Relaxed surfaces of PaS (Fm-3m)

Miller indices refer to the conventional cell with roughly a = 5.5 Å. A slab's termination, or an adsorbate's site, needn't be the most stable one. Unless it was free, the lattice is the bulk crystal's, which may come from another functional.

A (100) slab (6 Pa and 6 S atoms, net moment 5.6 μB), relaxed in r2SCAN:
12
Lattice="3.9024 0 0 0 3.9024 0 0 0 29.2972" pbc="T T F"
S 1.951 1.951 7.503
Pa 0 0 7.929
Pa 1.951 1.951 10.421
S 0 0 10.593
S 1.951 1.951 13.201
Pa 0 0 13.318
Pa 1.951 1.951 15.98
S 0 0 16.096
S 1.951 1.951 18.704
Pa 0 0 18.876
Pa 1.951 1.951 21.368
S 0 0 21.794
